Relaxed structures from a DFT study of the Σ9 (221)[1-10] symmetric tilt grain boundary in rock-salt MgO

They can include metastable forms and reference structures, such as a clean host or a free molecule. Learned potentials proposed many of the starting structures, and made any amorphous part.

One form of the boundary (43 Mg and 43 O atoms), relaxed in r2SCAN:
86
Lattice="2.9725 0 0 0 8.9175 0 -1.4863 1.4857 31.3042" pbc="T T T"
Mg 0.743 1.237 0.343
O 2.229 5.696 0.354
Mg 2.229 3.717 1.045
O 0.743 8.173 1.055
O 2.229 1.738 1.742
Mg 0.743 6.197 1.762
O 0.743 4.21 2.454
Mg 2.229 8.667 2.465
Mg 0.743 2.209 3.127
O 2.229 6.673 3.167
O 0.743 0.268 3.837
Mg 2.229 4.723 3.837
O 2.229 2.752 4.537
Mg 0.743 7.242 4.609
Mg 2.229 0.656 5.313
O 0.743 5.11 5.325
Mg 0.743 3.168 5.803
O 2.229 7.673 5.895
O 0.743 1.401 6.591
Mg 2.229 5.893 6.629
Mg 2.229 1.434 7.972
O 0.743 5.861 8.009
O 2.229 3.214 8.705
Mg 0.743 7.627 8.798
O 0.743 0.651 9.275
Mg 2.229 5.115 9.288
Mg 0.743 2.783 9.992
O 2.229 7.211 10.064
O 0.743 4.726 10.765
Mg 2.229 9.182 10.764
O 2.229 2.214 11.434
Mg 0.743 6.668 11.474
Mg 2.229 4.207 12.137
O 0.743 8.669 12.147
Mg 0.743 1.739 12.841
O 2.229 6.197 12.858
O 0.743 3.714 13.547
Mg 2.229 8.178 13.556
O 2.229 1.238 14.249
Mg 0.743 5.695 14.255
Mg 2.229 3.218 14.947
O 0.743 7.68 14.954
Mg 0.743 0.743 15.652
O -0.743 5.202 15.652
O 0.743 2.723 16.35
Mg -0.743 7.186 16.357
Mg 0.743 4.708 17.049
O -0.743 9.165 17.056
Mg -0.743 2.226 17.749
O 0.743 6.69 17.757
O -0.743 4.207 18.446
Mg 0.743 8.665 18.463
O 0.743 1.734 19.157
Mg -0.743 6.196 19.168
Mg 0.743 3.735 19.83
O -0.743 8.189 19.87
Mg -0.743 1.221 20.54
O 0.743 5.677 20.54
O -0.743 3.192 21.241
Mg 0.743 7.62 21.312
Mg -0.743 5.288 22.016
O 0.743 9.752 22.029
Mg 0.743 2.776 22.506
O -0.743 7.189 22.599
O 0.743 4.543 23.295
Mg -0.743 8.969 23.332
Mg -0.743 4.51 24.675
O 0.743 9.002 24.713
O -0.743 2.73 25.409
Mg 0.743 7.235 25.501
O 0.743 5.293 25.979
Mg -0.743 9.747 25.991
Mg 0.743 3.162 26.695
O -0.743 7.651 26.767
Mg -0.743 5.68 27.467
O 0.743 10.136 27.468
O -0.743 3.73 28.137
Mg 0.743 8.194 28.178
Mg -0.743 1.736 28.839
O 0.743 6.193 28.85
Mg 0.743 4.206 29.543
O -0.743 8.665 29.562
O 0.743 2.23 30.249
Mg -0.743 6.686 30.259
O -0.743 4.707 30.95
Mg 0.743 9.166 30.962

One form of the boundary (84 Mg and 84 O atoms), relaxed in r2SCAN:
168
Lattice="5.945 0 0 0 8.9175 0 -1.5306 -4.329 31.1773" pbc="T T T"
O 2.228 1.235 0.348
O 5.202 1.237 0.348
Mg 0.745 5.694 0.345
Mg 3.715 5.695 0.346
O 0.743 3.716 1.05
O 3.716 3.72 1.057
Mg 2.229 8.173 1.05
Mg 5.202 8.178 1.055
Mg 0.739 1.732 1.742
O 2.232 6.191 1.736
Mg 3.718 1.739 1.757
O 5.201 6.199 1.758
O 0.737 -0.251 2.459
O 3.716 -0.25 2.467
Mg 2.233 4.214 2.46
Mg 5.205 4.212 2.469
O 2.233 2.216 3.141
O 5.199 2.227 3.142
Mg 0.745 6.666 3.137
Mg 3.713 6.68 3.139
Mg 2.219 0.271 3.842
Mg 5.194 0.262 3.869
O 0.752 4.729 3.852
O 3.725 4.724 3.859
Mg 0.754 2.72 4.51
O 2.218 7.161 4.496
Mg 3.726 2.754 4.612
O 5.195 7.202 4.624
O 0.68 0.722 5.281
O 3.746 0.733 5.3
Mg 2.304 5.149 5.297
Mg 5.157 5.195 5.323
Mg 0.805 7.653 5.842
O 2.221 3.178 5.864
O 5.272 3.25 5.879
Mg 3.579 7.688 5.885
Mg 2.254 1.194 6.744
Mg 5.172 1.454 6.667
O 3.737 5.862 6.694
O 0.718 5.642 6.765
Mg 0.836 3.697 7.095
O 2.112 -0.718 7.164
O 0.773 1.993 8.019
Mg 2.197 6.484 8.027
O 3.837 1.347 8.225
Mg 5.064 5.811 8.254
Mg 2.28 2.362 9.36
Mg 5.199 2.359 9.355
O 0.655 6.813 9.356
O 3.693 6.822 9.372
Mg 3.698 -0.186 9.935
O 5.182 4.286 9.866
O 2.202 4.21 10.003
Mg 0.729 -0.298 10.111
O 0.722 1.691 10.671
Mg 2.207 6.157 10.654
Mg 5.166 6.25 10.737
O 3.701 1.786 10.762
Mg 0.722 3.819 11.3
Mg 3.695 3.816 11.314
O 2.224 -0.654 11.354
O 5.165 -0.648 11.37
Mg 2.214 1.318 12.113
Mg 5.175 1.311 12.114
O 0.717 5.773 12.099
O 3.695 5.762 12.103
Mg 0.727 -1.182 12.815
Mg 3.685 -1.173 12.78
O 2.199 3.284 12.789
O 5.191 3.292 12.757
O 0.722 0.8 13.493
O 3.694 0.801 13.504
Mg 2.206 5.253 13.48
Mg 5.181 5.255 13.487
O 2.207 -1.667 14.184
O 5.179 -1.667 14.184
Mg 0.723 2.796 14.176
Mg 3.691 2.795 14.176
Mg 2.209 0.318 14.899
Mg 5.178 0.315 14.896
O 0.72 4.775 14.888
O 3.695 4.771 14.887
Mg 0.72 -2.166 15.594
Mg 3.694 -2.163 15.583
O -0.765 2.294 15.589
O 2.207 2.294 15.589
O 0.719 -0.183 16.29
O 3.695 -0.186 16.29
Mg -0.764 4.273 16.282
Mg 2.205 4.271 16.279
Mg 0.723 1.794 17.001
Mg 3.691 1.792 17.001
O -0.765 6.255 16.994
O 2.207 6.255 16.993
Mg -0.766 -0.667 17.69
Mg 2.208 -0.665 17.698
O 0.721 3.787 17.674
O 3.693 3.788 17.685
O -0.776 1.296 18.42
O 2.215 1.305 18.388
Mg 0.729 5.761 18.397
Mg 3.688 5.77 18.363
O 0.719 -1.173 19.074
O 3.698 -1.184 19.078
Mg -0.76 3.278 19.063
Mg 2.2 3.271 19.064
O -0.751 5.237 19.807
O 2.19 5.243 19.824
Mg 0.72 0.772 19.864
Mg 3.693 0.77 19.877
Mg -0.752 -1.661 20.44
O 0.713 2.803 20.415
Mg 2.208 -1.568 20.523
O 3.693 2.897 20.506
Mg 3.685 4.886 21.066
O 2.212 0.379 21.175
Mg 0.717 4.774 21.243
O -0.768 0.302 21.311
O 0.721 -2.233 21.805
O 3.759 -2.225 21.821
Mg -0.784 2.229 21.822
Mg 2.134 2.227 21.817
Mg -0.649 -1.222 22.923
O 0.577 3.242 22.953
Mg 2.218 -1.896 23.151
O 3.641 2.596 23.158
O 2.303 5.307 24.014
Mg 3.578 0.891 24.082
O 3.697 -1.054 24.412
Mg 2.16 3.394 24.433
O 0.677 -1.273 24.483
Mg -0.757 3.135 24.511
Mg 0.835 -3.1 25.293
Mg 3.61 -3.064 25.336
O -0.858 1.338 25.299
O 2.194 1.411 25.313
Mg -0.743 -0.606 25.855
Mg 2.111 -0.561 25.88
O 0.668 3.856 25.877
O 3.734 3.867 25.897
O -0.781 -2.614 26.553
Mg 0.688 1.835 26.565
O 2.196 -2.573 26.682
Mg 3.66 1.869 26.668
O 0.689 -0.135 27.319
O 3.662 -0.141 27.325
Mg -0.779 4.327 27.308
Mg 2.196 4.317 27.335
Mg 0.701 -2.091 28.039
Mg 3.669 -2.077 28.041
O -0.784 2.361 28.036
O 2.182 2.372 28.036
Mg -0.791 0.376 28.709
Mg 2.182 0.375 28.717
O 0.699 4.839 28.711
O 3.677 4.84 28.718
O -0.787 -1.61 29.419
O 2.182 -1.603 29.441
Mg 0.697 2.849 29.42
Mg 3.675 2.856 29.435
Mg -0.787 -3.589 30.122
Mg 2.186 -3.585 30.127
O 0.698 0.869 30.12
O 3.671 0.873 30.127
Mg 0.7 -1.107 30.832
Mg 3.669 -1.105 30.833
O -0.787 3.352 30.829
O 2.186 3.354 30.829

One form of the boundary (44 Mg and 44 O atoms), relaxed in r2SCAN:
88
Lattice="2.9725 0 0 0 8.9175 0 0 1.476 32.7956" pbc="T T T"
Mg 2.229 1.236 0.346
O 0.743 5.696 0.349
Mg 0.743 3.718 1.055
O 2.229 8.175 1.055
O 0.743 1.735 1.745
Mg 2.229 6.19 1.745
O 2.229 4.213 2.458
Mg 0.743 8.674 2.465
Mg 2.229 2.223 3.137
O 0.743 6.682 3.149
O 2.229 0.256 3.859
Mg 0.743 4.719 3.869
O 0.743 2.721 4.54
Mg 2.229 7.153 4.536
Mg 0.743 0.783 5.288
O 2.229 5.198 5.283
Mg 2.229 3.251 5.888
O 0.743 7.692 5.91
O 2.229 1.149 6.702
Mg 0.743 5.6 6.847
Mg 2.229 8.147 7.12
O 0.743 3.6 7.345
O 2.229 6.408 8.001
Mg 2.229 2.416 8.236
O 0.743 2.171 9.726
Mg 2.229 6.64 9.838
Mg 0.743 3.875 10.625
O 2.229 8.371 10.592
Mg 2.229 1.371 10.961
O 0.743 5.831 10.993
Mg 0.743 8.01 11.838
O 2.229 3.498 11.866
O 0.743 1.019 12.553
Mg 2.229 5.456 12.567
Mg 0.743 2.93 13.266
O 2.229 7.395 13.251
O 0.743 4.949 13.93
Mg 2.229 9.419 13.921
Mg 0.743 6.935 14.648
O 2.229 2.479 14.659
Mg 2.229 4.453 15.348
O 0.743 8.913 15.34
O 2.229 6.43 16.049
Mg 0.743 1.972 16.057
O 0.743 3.963 16.746
Mg 2.229 8.422 16.739
Mg 0.743 5.941 17.447
O 2.229 1.48 17.456
Mg 2.229 3.458 18.147
O 0.743 7.915 18.136
Mg 0.743 0.974 18.875
O 2.229 5.444 18.865
O 0.743 2.999 19.544
Mg 2.229 7.463 19.53
Mg 0.743 4.937 20.229
O 2.229 9.375 20.242
O 0.743 6.895 20.929
Mg 2.229 2.384 20.957
O 2.229 4.563 21.803
Mg 0.743 9.023 21.834
O 0.743 2.023 22.203
Mg 2.229 6.519 22.171
Mg 0.743 3.754 22.957
O 2.229 8.222 23.07
Mg 0.743 7.977 24.56
O 0.743 3.986 24.795
O 2.229 6.793 25.45
Mg 0.743 2.247 25.675
Mg 2.229 4.794 25.948
O 0.743 9.244 26.094
O 2.229 2.702 26.886
Mg 0.743 7.143 26.907
O 0.743 5.196 27.513
Mg 2.229 9.611 27.508
Mg 0.743 3.24 28.26
O 2.229 7.672 28.256
Mg 2.229 5.675 28.926
O 0.743 10.138 28.937
O 2.229 3.712 29.647
Mg 0.743 8.171 29.659
Mg 2.229 1.719 30.33
O 0.743 6.181 30.337
Mg 0.743 4.203 31.05
O 2.229 8.659 31.051
O 0.743 2.219 31.74
Mg 2.229 6.676 31.741
O 2.229 4.698 32.447
Mg 0.743 9.158 32.45

One form of the boundary (43 Mg and 43 O atoms), relaxed in r2SCAN:
86
Lattice="2.9725 0 0 0 8.9175 0 -1.4863 -2.8255 32.1169" pbc="T T T"
O 0 0 0
Mg 1.486 4.459 0
O 1.486 2.489 0.705
Mg 0 6.917 0.692
Mg 1.486 0.504 1.391
O 0 4.948 1.417
Mg 0 2.99 2.112
O 1.486 7.422 2.077
O 0 1.013 2.791
Mg 1.486 5.438 2.855
Mg 0 7.877 3.438
O 1.486 3.45 3.543
Mg 1.486 1.527 4.161
O 0 5.951 4.227
O 1.486 8.483 4.773
Mg 0 4.013 5.01
O 0 1.885 5.763
Mg 1.486 6.329 5.799
Mg 0 -0.062 5.963
O 1.486 4.404 6.304
O 0 7.193 6.863
Mg 1.486 2.655 7.1
O 0 2.516 8.591
Mg 0 7.506 8.673
O 1.486 -0.306 9.485
Mg 0 4.277 9.508
Mg 1.486 1.719 9.905
O 0 6.172 10.11
O 1.486 3.777 10.761
Mg 0 -0.631 10.954
O 0 1.32 11.472
Mg 1.486 5.789 11.459
Mg 0 3.272 12.176
O 1.486 7.753 12.261
Mg 1.486 0.847 12.906
O 0 5.267 12.894
O 1.486 2.798 13.592
Mg 0 7.242 13.638
O 0 0.333 14.306
Mg 1.486 4.773 14.286
Mg 0 2.308 15.01
O 1.486 6.756 15.019
Mg 1.486 -0.164 15.705
O 0 4.279 15.704
O 1.486 1.813 16.413
Mg 0 6.256 16.412
O 0 -0.664 17.098
Mg 1.486 3.784 17.107
Mg 0 1.319 17.831
O 1.486 5.759 17.811
Mg 1.486 -1.15 18.479
O 0 3.294 18.525
O 1.486 0.825 19.223
Mg 0 5.245 19.21
O 0 -1.661 19.856
Mg 1.486 2.82 19.941
O 1.486 4.772 20.645
Mg 0 0.303 20.657
Mg 1.486 6.723 21.163
O 0 2.315 21.356
O 1.486 -0.08 22.007
Mg 0 4.373 22.212
Mg 1.486 1.815 22.609
O 0 6.398 22.632
Mg 1.486 -1.414 23.443
O 1.486 3.576 23.526
Mg 0 3.437 25.017
O 1.486 -1.101 25.254
O 0 1.688 25.813
Mg 1.486 6.154 26.154
Mg 0 -0.237 26.318
O 1.486 4.207 26.354
Mg 1.486 2.079 27.107
O 0 -2.391 27.343
O 1.486 0.141 27.89
Mg 0 4.565 27.956
O 0 2.642 28.573
Mg 1.486 -1.785 28.679
Mg 0 0.654 29.262
O 1.486 5.079 29.326
O 0 -1.33 30.04
Mg 1.486 3.102 30.005
O 1.486 1.144 30.7
Mg 0 5.588 30.726
Mg 1.486 -0.825 31.425
O 0 3.603 31.412
